Relaxed surfaces of BiGeSe3 (R-3)

Miller indices refer to the conventional cell with roughly a = 6.8 Å, c = 19.7 Å. A slab's termination, or an adsorbate's site, needn't be the most stable one. Unless it was free, the lattice is the bulk crystal's, which may come from another functional.

A (0001) slab (4 Bi, 4 Ge and 12 Se atoms), relaxed in r2SCAN+rVV10:
20
Lattice="6.8699 0 0 -3.4349 5.9495 0 0 0 25.0368" pbc="T T F"
Se -1.129 1.958 7.219
Se 2.304 3.992 7.219
Se -1.174 5.948 7.219
Ge 0 0 7.926
Bi 3.435 1.983 9.099
Bi 0 3.966 9.099
Ge 0 0 10.309
Se 4.601 0.002 10.995
Se 1.136 1.964 10.995
Se 4.568 3.984 10.995
Se -1.136 2.002 14.042
Se 2.269 3.965 14.042
Se -1.133 5.932 14.042
Ge 0 3.966 14.728
Bi 0 0 15.938
Bi 3.435 1.983 15.937
Ge 0 3.966 17.11
Se 1.129 2.008 17.818
Se -2.261 3.967 17.818
Se 1.131 5.923 17.818
